Relaxed surfaces of MgN2Hf4S4 (P2/m)

Miller indices refer to the conventional cell with roughly a = 5.9 Å, b = 3.4 Å, c = 8.9 Å, beta = 90.3°. A slab's termination, or an adsorbate's site, needn't be the most stable one. Unless it was free, the lattice is the bulk crystal's, which may come from another functional.

A (001) slab (16 Hf, 4 Mg, 8 N and 16 S atoms), relaxed in r2SCAN:
44
Lattice="5.8896 0 0 0 6.8486 0 0 0 32.827" pbc="T T F"
Mg 5.887 0 7.99
S 2.025 0 9.114
S 4.878 1.759 9.116
S 4.878 5.09 9.116
S 1.953 3.424 9.153
Hf 3.951 0 10.784
Hf 0.993 1.74 10.766
Hf 3.88 3.424 10.768
Hf 0.993 5.109 10.766
N 0.005 0 11.95
N 2.936 1.724 11.966
N 0.023 3.424 11.962
N 2.936 5.125 11.966
Hf 1.976 0 13.129
Hf 4.898 1.718 13.125
Hf 4.898 5.131 13.125
Hf 1.98 3.424 13.153
S 3.93 0 14.756
S 0.98 1.708 14.809
S 3.935 3.424 14.773
S 0.98 5.141 14.809
Mg 5.838 0 16.412
Mg 5.857 3.424 16.415
S 4.825 1.716 18.018
S 4.825 5.132 18.018
S 1.87 0 18.054
S 1.876 3.424 18.071
Hf 3.826 0 19.674
Hf 0.908 1.707 19.702
Hf 3.83 3.424 19.698
Hf 0.908 5.142 19.702
N 5.783 0 20.865
N 2.87 1.701 20.861
N 5.8 3.424 20.877
N 2.87 5.148 20.861
Hf 1.855 3.424 22.043
Hf 1.926 0 22.059
Hf 4.812 1.685 22.061
Hf 4.812 5.164 22.061
S 3.853 0 23.674
S 0.928 1.665 23.711
S 3.781 3.424 23.713
S 0.928 5.183 23.711
Mg 5.808 3.424 24.837

A (001) slab (8 Hf, 2 Mg, 4 N and 8 S atoms), relaxed in r2SCAN with the first 9 atoms held:
22
Lattice="3.4243 0 0 0 5.8896 0 0 0 31.2233" pbc="T T F"
N 0 0 11.957
N 1.712 2.945 11.957
Hf 0 1.977 13.141
Hf 1.712 4.897 13.126
S 1.712 0.981 14.81
S 0 3.93 14.765
Mg 0 5.848 16.413
S 1.712 4.825 18.017
S 0 1.876 18.062
Mg 0 0.095 7.475
S 0 1.973 9.129
S 1.712 4.906 9.095
Hf 1.712 0.99 10.763
Hf 0 3.917 10.772
Hf 1.712 0.908 19.696
Hf 0 3.827 19.684
N 1.712 2.868 20.878
N 0 5.791 20.88
Hf 0 1.874 22.149
Hf 1.712 4.82 22.154
S 1.712 0.898 23.694
S 0 3.84 23.693

A (101) slab (12 Hf, 3 Mg, 6 N and 12 S atoms), relaxed in r2SCAN with the first 11 atoms held:
33
Lattice="3.4243 0 0 0 10.7299 0 0 0 27.5495" pbc="T T F"
Hf 0 7.568 12.393
Mg 0 3.726 12.537
S 1.712 5.627 12.494
N 1.712 9.091 12.537
S 1.712 1.824 12.581
Hf 0 10.613 12.682
Hf 1.712 9.206 14.81
S 0 7.306 14.919
N 0 0 14.984
S 0 3.424 15.049
Hf 1.712 1.524 15.157
S 1.712 2.472 7.027
S 1.712 9.269 7.53
Hf 0 4.392 7.66
N 1.712 5.805 7.658
Mg 0 0.729 7.753
Hf 0 7.323 7.946
S 0 3.972 10.022
Hf 1.712 5.933 9.964
S 0 0.168 10.131
N 0 7.478 10.113
Hf 1.712 8.993 10.252
Hf 0 0.128 17.331
N 1.712 1.625 17.402
S 1.712 5.168 17.369
S 1.712 8.925 17.425
Hf 0 3.179 17.493
Mg 0 7.078 17.724
Hf 1.712 1.787 19.552
N 0 3.322 19.794
Hf 1.712 4.778 19.791
S 0 0 19.937
S 0 6.562 20.218

A (11-1) slab (32 Hf, 8 Mg, 16 N and 32 S atoms), relaxed in r2SCAN:
88
Lattice="9.549 0 0 2.5592 13.383 0 0 0 26.2535" pbc="T T F"
S 9.423 5.236 6.863
S 10.431 12.041 6.967
Mg 6.228 0.255 7.521
S 7.739 2.117 7.718
S 9.067 8.791 7.701
Hf 9.807 3.505 8.539
Hf 10.404 6.809 8.5
Hf 9.241 0.123 8.58
Hf 11.008 10.114 8.572
S 4.483 0.935 9.022
N 1.258 1.57 8.981
N 2.486 8.236 8.99
N 3.174 11.594 9.124
N 1.877 4.833 9.213
Hf 2.917 2.906 9.691
Hf 3.523 6.326 9.673
S 5.681 7.629 9.695
Hf 4.144 9.64 9.672
S 6.324 10.961 9.711
Hf 4.886 13.03 9.694
S 5.032 4.286 9.755
Mg 7.846 8.901 9.884
Mg 6.574 2.327 9.995
S 8.077 0.313 10.724
S 8.694 3.673 10.746
S 9.328 6.982 10.723
S 9.959 10.385 10.755
Hf 0.714 1.632 11.274
Hf 1.316 5.016 11.335
Hf 1.948 8.313 11.264
Hf 2.609 11.711 11.304
N 2.432 3.092 11.801
N 3.089 6.379 11.788
N 3.71 9.733 11.761
N 4.382 13.06 11.831
Hf 3.54 1.117 12.337
Hf 4.204 4.461 12.317
Hf 4.844 7.769 12.278
Hf 5.488 11.118 12.283
S 5.755 2.402 12.515
S 7.057 9.093 12.518
S 6.373 5.77 12.612
S 7.629 12.481 12.585
Mg 7.859 3.796 13.128
Mg 9.11 10.483 13.125
S 10.596 8.509 13.641
S 9.339 1.798 13.669
S 9.911 5.186 13.736
S 11.213 11.877 13.739
Hf 3.216 9.818 13.936
Hf 3.879 13.162 13.917
Hf 1.932 3.161 13.97
Hf 2.576 6.51 13.975
N 3.038 1.219 14.422
N 3.71 4.546 14.492
N 4.33 7.9 14.466
N 4.987 11.188 14.453
Hf 4.811 2.568 14.95
Hf 6.103 9.263 14.919
Hf 5.471 5.966 14.99
Hf 6.705 12.647 14.98
S 6.332 0.583 15.53
S 7.01 3.894 15.499
S 7.64 7.297 15.53
S 8.274 10.606 15.508
Mg 10.395 11.952 16.258
Mg 9.122 5.378 16.37
S 1.095 3.318 16.543
S 2.388 9.993 16.499
Hf 2.534 1.249 16.559
Hf 3.275 4.639 16.581
S 1.738 6.65 16.559
Hf 3.897 7.953 16.581
Hf 4.503 11.373 16.563
N 5.543 9.447 17.041
N 4.246 2.685 17.13
S 2.937 13.344 17.232
N 4.933 6.043 17.264
N 6.162 12.709 17.273
Hf 5.168 0.773 17.674
Hf 5.961 4.165 17.682
Hf 7.161 10.774 17.714
Hf 6.564 7.47 17.753
S 9.229 12.162 18.536
S 7.901 5.488 18.553
Mg 8.181 0.641 18.733
S 6.538 2.238 19.286
S 7.545 9.043 19.39
